Relaxed structures from a DFT study of S substituting for Si at the coincidence interface of tetragonal MoSi2(110) with two sheets of graphene

They can include metastable forms and reference structures, such as a clean host or a free molecule. Learned potentials proposed many of the starting structures, and made any amorphous part.

A periodic cell (C52Mo24SSi47), relaxed in r2SCAN+rVV10 with the first 38 atoms held:
124
Lattice="9.0194 0 0 4.4882 7.8234 0 0.1431 -0.2157 21.3268" pbc="T T T"
C 0.229 -0.022 15.705
C 7.858 0.377 15.692
C 2.656 0.578 15.69
C 1.267 0.98 15.689
C 5.082 1.182 15.696
C 3.694 1.58 15.695
C 7.508 1.781 15.691
C 6.119 2.185 15.692
C 9.935 2.381 15.688
C 8.547 2.784 15.687
C 3.344 2.985 15.715
C 10.973 3.387 15.701
C 5.771 3.59 15.687
C 4.384 3.991 15.701
C 8.198 4.189 15.678
C 6.811 4.592 15.677
C 10.623 4.79 15.678
C 9.237 5.19 15.684
C 4.03 5.392 15.701
C 11.661 5.792 15.689
C 6.461 5.994 15.694
C 5.07 6.396 15.718
C 8.884 6.595 15.711
C 7.495 6.999 15.694
C 11.312 7.197 15.695
C 9.923 7.601 15.713
Si 2.821 0.325 19.046
Si 11.767 5.507 19.044
Si 7.336 0.313 19.058
Si 5.017 1.593 19.059
Si 9.534 1.587 19.059
Mo 2.789 2.919 19.106
Mo 7.305 2.905 19.115
Si 5.071 4.234 19.056
Si 9.578 4.234 19.067
Si 7.263 5.503 19.064
Mo 5.035 6.819 19.105
Mo 9.533 6.828 19.109
Si 2.664 0.525 2.217
Si 7.169 0.521 2.225
Si 4.898 1.82 2.222
Si 9.406 1.818 2.222
Mo 2.649 3.124 2.235
Mo 7.156 3.126 2.236
Si 4.902 4.434 2.226
Si 9.416 4.436 2.225
Si 7.141 5.729 2.223
Si 11.652 5.73 2.227
Mo 4.886 7.035 2.224
Mo 9.399 7.043 2.235
Si 5.986 7.673 4.413
Mo 3.761 1.159 4.516
Mo 8.293 1.168 4.489
Si 1.515 2.493 4.471
Si 6.041 2.48 4.479
Si 3.765 3.772 4.486
Si 8.276 3.775 4.485
Mo 6.023 5.087 4.49
Mo 10.538 5.085 4.492
Si 3.772 6.391 4.497
Si 8.288 6.371 4.471
Si 10.518 7.686 4.486
Mo 2.645 3.089 6.718
Mo 7.165 3.131 6.723
Mo 4.912 7.053 6.728
Mo 9.369 7.052 6.719
Si 7.191 0.512 6.772
S 2.718 0.554 6.755
Si 4.974 1.861 6.758
Si 9.36 1.859 6.778
Si 9.435 4.445 6.773
Si 4.903 4.457 6.77
Si 7.151 5.668 6.778
Si 11.658 5.733 6.77
Mo 3.755 1.143 8.808
Mo 8.289 1.176 8.915
Mo 6.009 5.086 8.911
Mo 10.546 5.084 8.907
Si 6.057 2.491 9.014
Si 10.564 2.5 9.038
Si 3.742 3.733 9.011
Si 8.244 3.764 9.022
Si 8.308 6.382 9.036
Si 12.801 6.403 9.008
Si 10.48 7.679 9.012
Si 5.93 7.643 9.117
C 0.2 -0.08 12.401
C 4.015 0.121 12.403
C 2.627 0.524 12.402
C 6.442 0.721 12.403
C 5.053 1.124 12.406
C 8.87 1.324 12.385
C 7.479 1.726 12.394
C 2.277 1.929 12.403
C 9.909 2.329 12.392
C 4.704 2.527 12.409
C 3.317 2.931 12.407
C 7.13 3.129 12.407
C 5.744 3.529 12.402
C 9.556 3.731 12.387
C 8.168 4.131 12.397
C 2.966 4.333 12.392
C 10.595 4.735 12.376
C 5.392 4.934 12.383
C 4.002 5.338 12.395
C 7.818 5.537 12.397
C 6.43 5.939 12.388
C 10.243 6.14 12.39
C 8.854 6.54 12.402
C 12.67 6.74 12.4
C 11.281 7.142 12.402
C 6.077 7.344 12.399
Mo 3.921 0.958 21.317
Mo 8.431 0.954 21.317
Si 1.68 2.269 21.269
Si 6.19 2.268 21.271
Si 3.898 3.555 21.27
Si 8.408 3.553 21.273
Mo 6.165 4.866 21.319
Mo 10.676 4.867 21.319
Si 3.921 6.179 21.263
Si 8.432 6.182 21.271
Si 6.142 7.465 21.267
Si 10.651 7.465 21.27

A periodic cell (C52Mo24SSi47), relaxed in r2SCAN+rVV10 with the first 38 atoms held:
124
Lattice="9.0194 0 0 4.4882 7.8234 0 0.1431 -0.2157 21.3268" pbc="T T T"
C 0.229 -0.022 15.705
C 7.858 0.377 15.692
C 2.656 0.578 15.69
C 1.267 0.98 15.689
C 5.082 1.182 15.696
C 3.694 1.58 15.695
C 7.508 1.781 15.691
C 6.119 2.185 15.692
C 9.935 2.381 15.688
C 8.547 2.784 15.687
C 3.344 2.985 15.715
C 10.973 3.387 15.701
C 5.771 3.59 15.687
C 4.384 3.991 15.701
C 8.198 4.189 15.678
C 6.811 4.592 15.677
C 10.623 4.79 15.678
C 9.237 5.19 15.684
C 4.03 5.392 15.701
C 11.661 5.792 15.689
C 6.461 5.994 15.694
C 5.07 6.396 15.718
C 8.884 6.595 15.711
C 7.495 6.999 15.694
C 11.312 7.197 15.695
C 9.923 7.601 15.713
Si 2.821 0.325 19.046
Si 11.767 5.507 19.044
Si 7.336 0.313 19.058
Si 5.017 1.593 19.059
Si 9.534 1.587 19.059
Mo 2.789 2.919 19.106
Mo 7.305 2.905 19.115
Si 5.071 4.234 19.056
Si 9.578 4.234 19.067
Si 7.263 5.503 19.064
Mo 5.035 6.819 19.105
Mo 9.533 6.828 19.109
Si 2.657 0.524 2.232
Si 7.169 0.524 2.232
Si 4.896 1.821 2.229
Si 9.406 1.82 2.231
Mo 2.645 3.129 2.23
Mo 7.155 3.128 2.233
Si 4.902 4.437 2.233
Si 9.412 4.436 2.229
Si 7.14 5.732 2.232
Si 11.651 5.733 2.235
Mo 4.889 7.04 2.234
Mo 9.398 7.041 2.229
Mo 3.776 1.172 4.484
Mo 8.291 1.165 4.492
Si 1.523 2.48 4.487
Si 6.037 2.482 4.489
Si 3.764 3.778 4.487
Si 8.276 3.779 4.491
Mo 6.016 5.093 4.493
Mo 10.532 5.085 4.485
Si 3.775 6.396 4.501
Si 8.277 6.391 4.487
Si 6.005 7.688 4.497
Si 10.519 7.688 4.487
Mo 2.644 3.124 6.713
Mo 7.162 3.135 6.719
Si 11.628 5.72 6.742
Mo 9.394 7.043 6.712
Si 2.667 0.53 6.754
Si 7.161 0.536 6.776
Si 4.899 1.823 6.758
Si 9.398 1.823 6.774
Si 4.905 4.426 6.776
Si 9.419 4.441 6.779
Si 7.136 5.727 6.774
Mo 4.864 7.028 6.805
Mo 3.787 1.172 8.899
Mo 8.288 1.185 8.922
Mo 6.02 5.085 8.921
Mo 10.567 5.104 8.919
Si 1.621 -0.075 8.981
Si 6.078 2.508 8.974
Si 10.563 2.525 8.983
Si 3.76 3.685 9.015
Si 8.277 3.785 9
Si 8.324 6.383 8.979
Si 10.441 7.727 9.009
S 3.903 6.478 9.2
C 9.001 1.304 12.335
C 7.609 1.706 12.345
C 10.039 2.308 12.349
C 9.685 3.711 12.344
C 10.725 4.714 12.33
C 5.52 4.914 12.336
C 6.56 5.92 12.34
C 10.373 6.121 12.341
C 0.331 -0.101 12.354
C 4.145 0.101 12.363
C 2.756 0.503 12.361
C 6.572 0.701 12.358
C 5.184 1.103 12.368
C 2.407 1.909 12.364
C 4.835 2.507 12.374
C 3.447 2.91 12.372
C 7.26 3.11 12.365
C 5.873 3.509 12.362
C 8.297 4.111 12.355
C 3.096 4.313 12.351
C 4.131 5.317 12.356
C 7.948 5.518 12.354
C 8.983 6.519 12.36
C 12.8 6.719 12.36
C 11.411 7.122 12.356
C 6.207 7.324 12.353
Mo 3.919 0.958 21.313
Mo 8.432 0.954 21.316
Si 1.679 2.27 21.276
Si 6.189 2.268 21.277
Si 3.899 3.557 21.276
Si 8.409 3.555 21.278
Mo 6.165 4.868 21.317
Mo 10.676 4.869 21.314
Si 3.922 6.181 21.273
Si 8.431 6.183 21.277
Si 6.142 7.466 21.275
Si 10.651 7.467 21.276

A periodic cell (C52Mo24SSi47), relaxed in r2SCAN+rVV10 with the first 38 atoms held:
124
Lattice="9.0194 0 0 4.4882 7.8234 0 0.1431 -0.2157 21.3268" pbc="T T T"
C 0.229 -0.022 15.705
C 7.858 0.377 15.692
C 2.656 0.578 15.69
C 1.267 0.98 15.689
C 5.082 1.182 15.696
C 3.694 1.58 15.695
C 7.508 1.781 15.691
C 6.119 2.185 15.692
C 9.935 2.381 15.688
C 8.547 2.784 15.687
C 3.344 2.985 15.715
C 10.973 3.387 15.701
C 5.771 3.59 15.687
C 4.384 3.991 15.701
C 8.198 4.189 15.678
C 6.811 4.592 15.677
C 10.623 4.79 15.678
C 9.237 5.19 15.684
C 4.03 5.392 15.701
C 11.661 5.792 15.689
C 6.461 5.994 15.694
C 5.07 6.396 15.718
C 8.884 6.595 15.711
C 7.495 6.999 15.694
C 11.312 7.197 15.695
C 9.923 7.601 15.713
Si 2.821 0.325 19.046
Si 11.767 5.507 19.044
Si 7.336 0.313 19.058
Si 5.017 1.593 19.059
Si 9.534 1.587 19.059
Mo 2.789 2.919 19.106
Mo 7.305 2.905 19.115
Si 5.071 4.234 19.056
Si 9.578 4.234 19.067
Si 7.263 5.503 19.064
Mo 5.035 6.819 19.105
Mo 9.533 6.828 19.109
Si 2.655 0.525 2.23
Si 7.165 0.524 2.231
Si 4.893 1.822 2.229
Si 9.403 1.821 2.229
Mo 2.642 3.13 2.233
Mo 7.152 3.129 2.229
Si 4.899 4.437 2.228
Si 9.409 4.438 2.232
Si 7.138 5.733 2.235
Si 11.647 5.734 2.231
Mo 4.886 7.041 2.229
Mo 9.395 7.041 2.232
Mo 3.778 1.165 4.49
Mo 8.281 1.174 4.484
Si 1.522 2.483 4.487
Si 6.028 2.481 4.486
Si 3.761 3.779 4.488
Si 8.269 3.78 4.488
Mo 6.017 5.086 4.484
Mo 10.521 5.095 4.492
Si 3.762 6.392 4.486
Si 8.28 6.396 4.501
Si 6.003 7.689 4.485
Si 10.511 7.689 4.494
Mo 2.646 3.136 6.713
Mo 7.148 3.125 6.713
Si 7.111 5.721 6.74
Mo 4.876 7.046 6.712
Si 2.641 0.536 6.768
Si 7.171 0.532 6.757
Si 4.883 1.823 6.768
Si 9.402 1.826 6.759
Si 4.902 4.443 6.773
Si 9.41 4.425 6.779
Si 11.641 5.728 6.775
Mo 9.367 7.025 6.807
Mo 3.769 1.172 8.906
Mo 8.29 1.19 8.906
Mo 6.038 5.105 8.914
Mo 10.537 5.082 8.926
Si 6.125 -0.074 8.988
Si 1.565 2.512 8.974
Si 6.043 2.519 8.976
Si 8.254 3.698 9.026
Si 3.764 3.78 8.984
Si 3.805 6.395 8.992
Si 5.918 7.727 9.005
S 8.407 6.476 9.172
C 2.87 0.528 12.35
C 9.113 1.329 12.336
C 7.721 1.731 12.349
C 10.151 2.334 12.343
C 9.798 3.736 12.336
C 8.409 4.137 12.345
C 3.209 4.338 12.342
C 10.837 4.74 12.323
C 5.634 4.939 12.322
C 4.244 5.343 12.342
C 8.061 5.544 12.349
C 6.673 5.945 12.329
C 10.485 6.147 12.344
C 6.319 7.349 12.346
C 0.444 -0.075 12.353
C 4.259 0.126 12.363
C 6.685 0.727 12.367
C 5.297 1.129 12.37
C 2.52 1.934 12.352
C 4.948 2.532 12.366
C 3.56 2.936 12.358
C 7.373 3.135 12.361
C 5.986 3.534 12.352
C 9.096 6.546 12.364
C 12.912 6.745 12.355
C 11.524 7.148 12.364
Mo 3.918 0.959 21.314
Mo 8.43 0.955 21.314
Si 1.677 2.27 21.275
Si 6.188 2.268 21.277
Si 3.897 3.557 21.274
Si 8.407 3.555 21.279
Mo 6.164 4.868 21.316
Mo 10.674 4.869 21.315
Si 3.921 6.181 21.273
Si 8.43 6.183 21.277
Si 6.141 7.467 21.274
Si 10.649 7.467 21.276

A periodic cell (C52Mo24SSi47), relaxed in r2SCAN+rVV10 with the first 38 atoms held:
124
Lattice="9.0194 0 0 4.4882 7.8234 0 0.1431 -0.2157 21.3268" pbc="T T T"
C 0.229 -0.022 15.705
C 7.858 0.377 15.692
C 2.656 0.578 15.69
C 1.267 0.98 15.689
C 5.082 1.182 15.696
C 3.694 1.58 15.695
C 7.508 1.781 15.691
C 6.119 2.185 15.692
C 9.935 2.381 15.688
C 8.547 2.784 15.687
C 3.344 2.985 15.715
C 10.973 3.387 15.701
C 5.771 3.59 15.687
C 4.384 3.991 15.701
C 8.198 4.189 15.678
C 6.811 4.592 15.677
C 10.623 4.79 15.678
C 9.237 5.19 15.684
C 4.03 5.392 15.701
C 11.661 5.792 15.689
C 6.461 5.994 15.694
C 5.07 6.396 15.718
C 8.884 6.595 15.711
C 7.495 6.999 15.694
C 11.312 7.197 15.695
C 9.923 7.601 15.713
Si 2.821 0.325 19.046
Si 11.767 5.507 19.044
Si 7.336 0.313 19.058
Si 5.017 1.593 19.059
Si 9.534 1.587 19.059
Mo 2.789 2.919 19.106
Mo 7.305 2.905 19.115
Si 5.071 4.234 19.056
Si 9.578 4.234 19.067
Si 7.263 5.503 19.064
Mo 5.035 6.819 19.105
Mo 9.533 6.828 19.109
Si 2.656 0.528 2.215
Si 7.169 0.527 2.215
Si 4.895 1.825 2.217
Si 9.408 1.824 2.217
Mo 2.646 3.132 2.206
Mo 7.154 3.131 2.205
Si 4.903 4.441 2.218
Si 9.411 4.439 2.216
Si 7.14 5.736 2.22
Si 11.652 5.737 2.217
Mo 4.888 7.043 2.203
Mo 9.397 7.045 2.207
Mo 8.285 1.187 4.448
Mo 10.527 5.086 4.447
Mo 3.767 1.177 4.461
Si 1.523 2.486 4.473
Si 6.034 2.486 4.47
Si 3.764 3.784 4.46
Si 8.269 3.781 4.466
Mo 6.026 5.081 4.452
Si 3.776 6.4 4.483
Si 8.271 6.394 4.475
Si 6.005 7.69 4.456
Si 10.516 7.695 4.457
Mo 4.86 7.029 6.646
Si 7.173 0.533 6.72
Si 4.884 1.821 6.729
Si 9.409 1.796 6.74
Mo 2.639 3.146 6.699
Mo 7.151 3.135 6.694
Si 4.907 4.449 6.748
Si 9.398 4.463 6.721
Si 11.648 5.75 6.715
Mo 9.403 7.046 6.672
Si 2.651 0.514 6.76
Si 7.109 5.764 6.781
Si 6.02 -0.08 8.897
Mo 3.764 1.145 8.881
Mo 8.305 1.198 8.882
Si 6.025 2.478 8.922
Si 10.484 2.753 8.893
Mo 6.03 5.021 8.93
Mo 10.548 5.172 8.867
Si 3.811 6.391 8.9
Si 3.748 3.821 8.977
Si 8.247 3.814 8.968
Si 8.297 6.364 8.959
S 1.513 0.886 9.847
C 5.781 3.466 12.441
C 5.428 4.872 12.427
C 10.28 6.077 12.443
C 4.051 0.058 12.494
C 6.48 0.659 12.458
C 5.091 1.06 12.464
C 8.907 1.262 12.526
C 7.519 1.663 12.475
C 9.945 2.266 12.541
C 4.741 2.465 12.463
C 3.352 2.867 12.494
C 7.167 3.066 12.462
C 9.594 3.667 12.482
C 8.206 4.069 12.463
C 3.002 4.272 12.464
C 10.633 4.672 12.453
C 4.038 5.274 12.452
C 7.857 5.474 12.458
C 6.467 5.878 12.453
C 8.891 6.476 12.467
C 12.708 6.678 12.47
C 11.319 7.08 12.457
C 6.115 7.28 12.525
C 4.726 7.681 12.522
C 2.667 0.46 12.555
C 2.316 1.866 12.555
Mo 3.919 0.96 21.301
Mo 8.432 0.956 21.302
Si 1.678 2.271 21.269
Si 6.187 2.269 21.271
Si 3.899 3.559 21.27
Si 8.409 3.557 21.274
Mo 6.165 4.87 21.303
Mo 10.675 4.87 21.302
Si 3.921 6.182 21.266
Si 8.429 6.184 21.271
Si 6.144 7.469 21.269
Si 10.652 7.469 21.27

A periodic cell (C52Mo24SSi47), relaxed in r2SCAN+rVV10 with the first 38 atoms held:
124
Lattice="9.0194 0 0 4.4882 7.8234 0 0.1431 -0.2157 21.3268" pbc="T T T"
C 0.229 -0.022 15.705
C 7.858 0.377 15.692
C 2.656 0.578 15.69
C 1.267 0.98 15.689
C 5.082 1.182 15.696
C 3.694 1.58 15.695
C 7.508 1.781 15.691
C 6.119 2.185 15.692
C 9.935 2.381 15.688
C 8.547 2.784 15.687
C 3.344 2.985 15.715
C 10.973 3.387 15.701
C 5.771 3.59 15.687
C 4.384 3.991 15.701
C 8.198 4.189 15.678
C 6.811 4.592 15.677
C 10.623 4.79 15.678
C 9.237 5.19 15.684
C 4.03 5.392 15.701
C 11.661 5.792 15.689
C 6.461 5.994 15.694
C 5.07 6.396 15.718
C 8.884 6.595 15.711
C 7.495 6.999 15.694
C 11.312 7.197 15.695
C 9.923 7.601 15.713
Si 2.821 0.325 19.046
Si 11.767 5.507 19.044
Si 7.336 0.313 19.058
Si 5.017 1.593 19.059
Si 9.534 1.587 19.059
Mo 2.789 2.919 19.106
Mo 7.305 2.905 19.115
Si 5.071 4.234 19.056
Si 9.578 4.234 19.067
Si 7.263 5.503 19.064
Mo 5.035 6.819 19.105
Mo 9.533 6.828 19.109
Si 2.66 0.52 2.214
Si 7.171 0.521 2.214
Si 4.901 1.818 2.216
Si 9.41 1.818 2.216
Mo 2.648 3.127 2.206
Mo 7.157 3.124 2.203
Si 4.906 4.432 2.218
Si 9.414 4.432 2.216
Si 7.143 5.728 2.22
Si 11.653 5.729 2.217
Mo 4.891 7.036 2.205
Mo 9.402 7.035 2.206
Mo 3.776 1.167 4.446
Mo 8.298 1.163 4.447
Si 1.529 2.474 4.471
Si 6.044 2.48 4.481
Si 3.769 3.772 4.46
Si 8.273 3.772 4.456
Mo 6.02 5.088 4.451
Mo 10.53 5.072 4.461
Si 3.773 6.387 4.468
Si 8.276 6.382 4.474
Si 6.008 7.681 4.465
Si 10.522 7.682 4.457
Mo 7.129 3.108 6.645
Si 2.674 0.498 6.717
Si 7.176 0.522 6.719
Si 4.909 1.808 6.71
Si 9.384 1.835 6.739
Mo 2.656 3.113 6.698
Si 4.914 4.434 6.748
Si 11.645 5.719 6.731
Mo 4.889 7.034 6.694
Mo 9.406 7.037 6.672
Si 9.4 4.434 6.76
Si 7.151 5.688 6.78
Mo 3.865 1.138 8.86
Mo 8.315 1.179 8.881
Si 1.734 2.296 8.896
Si 6.046 2.52 8.888
Mo 5.964 5.13 8.93
Mo 10.501 5.077 8.887
Si 12.78 6.386 8.931
Si 10.561 7.646 8.898
Si 3.79 3.74 8.978
Si 8.265 6.412 8.959
Si 6.028 7.649 8.954
S 9.14 3.26 9.841
C 5.107 1.152 12.45
C 5.795 3.556 12.447
C 5.442 4.963 12.423
C 4.052 5.365 12.447
C 6.482 5.967 12.44
C 0.254 -0.051 12.479
C 4.068 0.148 12.451
C 2.678 0.551 12.471
C 6.496 0.75 12.461
C 8.924 1.352 12.522
C 7.534 1.753 12.494
C 2.329 1.955 12.511
C 4.755 2.555 12.455
C 3.368 2.958 12.484
C 7.184 3.157 12.498
C 8.22 4.161 12.542
C 3.016 4.361 12.48
C 10.645 4.761 12.52
C 7.871 5.564 12.482
C 10.294 6.166 12.478
C 8.907 6.568 12.475
C 12.722 6.768 12.459
C 11.333 7.17 12.464
C 6.13 7.371 12.464
C 9.962 2.355 12.567
C 9.61 3.76 12.584
Mo 3.92 0.956 21.3
Mo 8.433 0.953 21.302
Si 1.68 2.268 21.269
Si 6.188 2.266 21.27
Si 3.901 3.555 21.27
Si 8.411 3.553 21.274
Mo 6.166 4.866 21.303
Mo 10.677 4.867 21.302
Si 3.922 6.178 21.267
Si 8.431 6.18 21.271
Si 6.145 7.465 21.268
Si 10.653 7.465 21.27

A periodic cell (C52Mo24SSi47), relaxed in r2SCAN+rVV10 with the first 38 atoms held:
124
Lattice="9.0194 0 0 4.4882 7.8234 0 0.1431 -0.2157 21.3268" pbc="T T T"
C 0.229 -0.022 15.705
C 7.858 0.377 15.692
C 2.656 0.578 15.69
C 1.267 0.98 15.689
C 5.082 1.182 15.696
C 3.694 1.58 15.695
C 7.508 1.781 15.691
C 6.119 2.185 15.692
C 9.935 2.381 15.688
C 8.547 2.784 15.687
C 3.344 2.985 15.715
C 10.973 3.387 15.701
C 5.771 3.59 15.687
C 4.384 3.991 15.701
C 8.198 4.189 15.678
C 6.811 4.592 15.677
C 10.623 4.79 15.678
C 9.237 5.19 15.684
C 4.03 5.392 15.701
C 11.661 5.792 15.689
C 6.461 5.994 15.694
C 5.07 6.396 15.718
C 8.884 6.595 15.711
C 7.495 6.999 15.694
C 11.312 7.197 15.695
C 9.923 7.601 15.713
Si 2.821 0.325 19.046
Si 11.767 5.507 19.044
Si 7.336 0.313 19.058
Si 5.017 1.593 19.059
Si 9.534 1.587 19.059
Mo 2.789 2.919 19.106
Mo 7.305 2.905 19.115
Si 5.071 4.234 19.056
Si 9.578 4.234 19.067
Si 7.263 5.503 19.064
Mo 5.035 6.819 19.105
Mo 9.533 6.828 19.109
Si 2.658 0.521 2.215
Si 7.17 0.521 2.216
Si 4.897 1.818 2.214
Si 9.409 1.817 2.215
Mo 2.646 3.125 2.202
Mo 7.157 3.123 2.207
Si 4.902 4.431 2.216
Si 9.414 4.433 2.219
Si 7.143 5.729 2.215
Si 11.651 5.728 2.217
Mo 4.888 7.037 2.205
Mo 9.399 7.037 2.204
Mo 3.78 1.159 4.446
Mo 6.026 5.083 4.446
Mo 8.297 1.169 4.46
Si 1.528 2.48 4.455
Si 6.037 2.474 4.456
Si 3.758 3.77 4.481
Si 8.283 3.775 4.473
Mo 10.527 5.088 4.45
Si 3.77 6.385 4.458
Si 8.284 6.388 4.465
Si 6.01 7.683 4.471
Si 10.519 7.683 4.468
Mo 2.673 3.14 6.644
Si 7.182 0.525 6.727
Si 2.656 0.55 6.738
Si 4.893 1.813 6.717
Mo 7.15 3.124 6.671
Si 4.905 4.421 6.71
Si 7.153 5.706 6.718
Si 11.644 5.721 6.748
Mo 4.893 7.023 6.697
Mo 9.402 7.035 6.692
Si 9.414 1.833 6.758
Si 9.442 4.406 6.781
Mo 3.765 1.148 8.879
Mo 8.307 1.202 8.88
Si 6.049 2.425 8.892
Si 3.72 3.786 8.885
Mo 5.997 4.999 8.864
Mo 10.516 5.151 8.93
Si 6.063 7.419 8.888
Si 10.53 7.692 8.922
Si 8.251 3.803 8.967
Si 3.781 6.355 8.986
Si 8.3 6.355 8.957
S 1.54 1.458 9.85
C 10.661 4.798 12.444
C 5.457 4.998 12.444
C 10.309 6.204 12.441
C 0.268 -0.016 12.521
C 4.08 0.184 12.495
C 6.51 0.786 12.462
C 5.121 1.188 12.469
C 8.936 1.388 12.536
C 7.548 1.789 12.484
C 4.771 2.591 12.473
C 3.382 2.992 12.505
C 7.197 3.194 12.473
C 5.809 3.593 12.454
C 9.622 3.793 12.486
C 8.233 4.196 12.473
C 3.032 4.397 12.461
C 4.068 5.4 12.455
C 7.885 5.6 12.468
C 6.496 6.004 12.468
C 8.92 6.603 12.47
C 12.738 6.804 12.47
C 11.348 7.206 12.457
C 6.145 7.407 12.526
C 2.695 0.586 12.557
C 2.345 1.992 12.573
C 9.974 2.393 12.56
Mo 3.92 0.957 21.3
Mo 8.432 0.953 21.302
Si 1.678 2.268 21.27
Si 6.188 2.266 21.271
Si 3.9 3.555 21.267
Si 8.41 3.554 21.273
Mo 6.166 4.866 21.303
Mo 10.676 4.867 21.301
Si 3.922 6.178 21.268
Si 8.431 6.18 21.271
Si 6.144 7.465 21.267
Si 10.653 7.465 21.269

A periodic cell (C52Mo24SSi47), relaxed in r2SCAN+rVV10 with the first 38 atoms held:
124
Lattice="9.0194 0 0 4.4882 7.8234 0 0.1431 -0.2157 21.3268" pbc="T T T"
C 0.229 -0.022 15.705
C 7.858 0.377 15.692
C 2.656 0.578 15.69
C 1.267 0.98 15.689
C 5.082 1.182 15.696
C 3.694 1.58 15.695
C 7.508 1.781 15.691
C 6.119 2.185 15.692
C 9.935 2.381 15.688
C 8.547 2.784 15.687
C 3.344 2.985 15.715
C 10.973 3.387 15.701
C 5.771 3.59 15.687
C 4.384 3.991 15.701
C 8.198 4.189 15.678
C 6.811 4.592 15.677
C 10.623 4.79 15.678
C 9.237 5.19 15.684
C 4.03 5.392 15.701
C 11.661 5.792 15.689
C 6.461 5.994 15.694
C 5.07 6.396 15.718
C 8.884 6.595 15.711
C 7.495 6.999 15.694
C 11.312 7.197 15.695
C 9.923 7.601 15.713
Si 2.821 0.325 19.046
Si 11.767 5.507 19.044
Si 7.336 0.313 19.058
Si 5.017 1.593 19.059
Si 9.534 1.587 19.059
Mo 2.789 2.919 19.106
Mo 7.305 2.905 19.115
Si 5.071 4.234 19.056
Si 9.578 4.234 19.067
Si 7.263 5.503 19.064
Mo 5.035 6.819 19.105
Mo 9.533 6.828 19.109
Si 2.664 0.522 2.217
Si 7.173 0.52 2.215
Si 4.902 1.818 2.219
Si 9.414 1.818 2.217
Mo 2.65 3.125 2.203
Mo 7.159 3.126 2.208
Si 4.907 4.432 2.216
Si 9.419 4.432 2.216
Si 7.146 5.729 2.218
Si 11.658 5.729 2.217
Mo 4.896 7.036 2.206
Mo 9.404 7.037 2.205
Mo 8.292 1.164 4.447
Mo 10.538 5.088 4.448
Mo 3.791 1.159 4.451
Si 1.541 2.478 4.483
Si 6.036 2.472 4.475
Si 3.77 3.768 4.456
Si 8.281 3.773 4.458
Mo 6.021 5.078 4.462
Si 3.776 6.387 4.473
Si 8.287 6.387 4.469
Si 6.017 7.685 4.459
Si 10.522 7.682 4.466
Mo 2.628 3.103 6.646
Si 2.677 0.522 6.745
Si 7.168 0.537 6.72
Si 9.416 1.824 6.713
Mo 7.17 3.122 6.675
Si 9.428 4.43 6.723
Si 7.14 5.72 6.729
Si 11.664 5.693 6.742
Mo 4.895 7.045 6.698
Mo 9.408 7.03 6.694
Si 4.878 1.838 6.779
Si 4.907 4.412 6.76
Mo 3.809 1.087 8.924
Mo 8.322 1.246 8.866
Si 1.583 2.461 8.895
Si 8.272 3.818 8.904
Mo 6.014 5.048 8.881
Mo 10.563 5.092 8.888
Si 8.285 6.372 8.927
Si 12.75 6.647 8.897
Si 6.066 2.44 8.958
Si 6.011 7.716 8.972
Si 10.513 7.71 8.96
S 3.764 4.771 9.845
C 3.942 0.107 12.43
C 2.552 0.51 12.441
C 6.369 0.71 12.446
C 4.981 1.113 12.441
C 8.796 1.312 12.432
C 7.405 1.714 12.44
C 8.782 6.526 12.444
C 0.127 -0.094 12.473
C 2.202 1.915 12.461
C 9.834 2.316 12.453
C 4.63 2.517 12.487
C 3.242 2.919 12.515
C 7.055 3.118 12.469
C 5.67 3.52 12.509
C 9.483 3.718 12.464
C 8.095 4.119 12.461
C 10.524 4.72 12.499
C 7.744 5.523 12.457
C 6.354 5.925 12.485
C 10.171 6.125 12.463
C 12.597 6.728 12.521
C 11.21 7.129 12.474
C 6.003 7.33 12.468
C 2.889 4.32 12.574
C 5.318 4.923 12.55
C 3.929 5.325 12.586
Mo 3.922 0.957 21.3
Mo 8.434 0.953 21.302
Si 1.68 2.267 21.268
Si 6.19 2.266 21.271
Si 3.902 3.555 21.27
Si 8.412 3.553 21.274
Mo 6.168 4.866 21.303
Mo 10.679 4.867 21.301
Si 3.924 6.179 21.267
Si 8.432 6.18 21.271
Si 6.146 7.466 21.269
Si 10.654 7.465 21.27
